Relaxed surfaces of CuTaO3 (R-3)

Miller indices refer to the conventional cell with roughly a = 5.3 Å, c = 14.9 Å. A slab's termination, or an adsorbate's site, needn't be the most stable one. Unless it was free, the lattice is the bulk crystal's, which may come from another functional.

A (0001) slab (6 Cu, 18 O and 6 Ta atoms), relaxed in r2SCAN:
30
Lattice="5.281 0 0 -2.6405 4.5735 0 0 0 27.924" pbc="T T F"
Cu 0 0 7.826
O 1.945 0.043 8.096
O 4.271 1.662 8.096
O 1.706 2.868 8.096
Ta 0 3.049 8.986
Ta 2.641 1.525 9.353
O 0.938 1.719 10.271
O -1.621 2.902 10.271
O 0.683 4.526 10.271
Cu 0 0 10.889
Cu 0 3.049 12.245
O 1.616 0.134 12.875
O 4.357 1.332 12.875
O 1.949 3.107 12.875
Ta 2.641 1.525 13.751
Ta 0 0 14.173
O 3.565 0.192 15.049
O 1.024 1.39 15.049
O 3.332 2.991 15.049
Cu 0 3.049 15.679
Cu 2.641 1.525 17.035
O -0.683 1.572 17.653
O 1.621 3.196 17.653
O -0.938 4.379 17.653
Ta 0 0 18.571
Ta 0 3.049 18.938
O 0.696 1.481 19.828
O -1.706 3.23 19.828
O 1.01 4.436 19.828
Cu 2.641 1.525 20.098
